Relaxed structures: Fm-3m YB12(110) on Pnma YF3(010)

2 cells of YB12(110) on 3 of YF3(010), with [001] along [101]; the film is strained by +4.2% and +0.4% in the plane and −0.5% along its normal. The learned potential PET-MAD placed the film on the substrate, for up to three pairs of terminations. DFT then relaxed up to 6 Å on each side of the interface, with the rest of the substrate held and the rest of the film rigid, and the same atoms of each slab alone.

The strained slab of Fm-3m YB12(110) alone (96 B and 8 Y atoms), relaxed in r2SCAN+rVV10:
104
Lattice="4.3396 6.3697 0 -8.6792 6.3697 0 0 0 24" pbc="T T F"
B -2.421 11.031 6.575
B 2.754 7.496 6.777
B -3.401 9.799 6.891
B 1.098 7.934 7.078
B -1.79 9.366 7.101
B -4.215 11.22 7.117
B -0.424 8.433 7.168
B -1.849 2.571 7.302
B 3.188 5.991 7.268
B -6.17 5.863 7.353
B 0.006 6.815 7.986
Y 0.621 1.521 8.087
Y -3.75 4.576 8.065
B 1.498 5.671 8.135
B -3.033 8.762 8.161
B -4.475 9.846 8.165
B 1.35 4.064 8.827
B -1.495 6.292 8.822
B -1.623 3.12 8.892
B -5.842 6.311 8.869
B -2.967 7.229 8.9
B -5.923 9.42 8.926
B -1.487 9.459 8.946
B -4.426 11.665 8.89
B 2.873 6.349 8.998
B -0.072 8.431 9.053
B -0.083 3.578 9.711
B -1.516 4.722 9.715
B -7.336 5.781 9.749
B -1.494 1.546 9.797
B -5.871 4.676 9.761
B 2.738 4.736 9.816
B -4.377 6.752 9.761
B -5.904 7.861 9.76
B -3.001 2.547 9.863
B -1.535 7.86 9.869
B -2.988 4.172 10.646
B -4.4 5.185 10.65
Y 0.624 6.289 10.605
B -0.047 2.033 10.681
B -7.349 7.339 10.681
Y -3.715 9.421 10.65
B -1.512 4.7 11.522
B 2.768 4.718 11.535
B -5.857 7.866 11.539
B -1.534 1.524 11.586
B -2.995 2.6 11.614
B -0.073 3.617 11.554
B -5.872 4.687 11.57
B -7.343 5.753 11.567
B -4.416 6.773 11.567
B -1.545 7.883 11.554
B 1.334 4.116 12.447
B -1.546 6.261 12.361
B 2.817 6.323 12.43
B -3.006 7.3 12.447
B -0.067 8.45 12.443
B -5.886 9.446 12.361
B -1.522 9.508 12.43
B -4.406 11.635 12.443
B -1.546 3.091 12.455
B -5.885 6.276 12.455
B 1.319 5.772 13.216
B -0.089 6.824 13.214
B -3.021 8.957 13.216
B -4.429 10.008 13.214
Y 0.617 1.493 13.258
Y -3.723 4.678 13.258
B -1.577 6.344 14.117
B -5.916 9.529 14.117
B -1.541 3.134 14.2
B 1.331 4.296 14.227
B 2.74 6.228 14.242
B -5.881 6.319 14.2
B -3.008 7.48 14.227
B -0.094 8.328 14.246
B -1.6 9.413 14.242
B -4.433 11.513 14.246
B -1.541 4.811 14.91
B -5.881 7.995 14.91
B -1.618 1.442 15.048
B -5.958 4.627 15.048
B -3.01 2.449 15.083
B -0.123 3.817 15.08
B 2.811 4.676 15.128
B -7.349 5.634 15.083
B -4.463 7.002 15.08
B -1.528 7.861 15.128
B -2.934 4.072 15.633
B -7.273 7.256 15.633
B -0.113 2.015 15.691
B -4.452 5.2 15.691
Y 0.633 6.214 15.928
Y -3.707 9.399 15.928
B -1.37 4.441 16.635
B -5.709 7.626 16.635
B 2.66 4.303 16.775
B -1.68 7.488 16.775
B -0.194 3.304 16.857
B -4.533 6.489 16.857
B -1.568 5.97 17.222
B -5.907 9.155 17.222
B 1.321 3.566 17.32
B -3.019 6.75 17.32
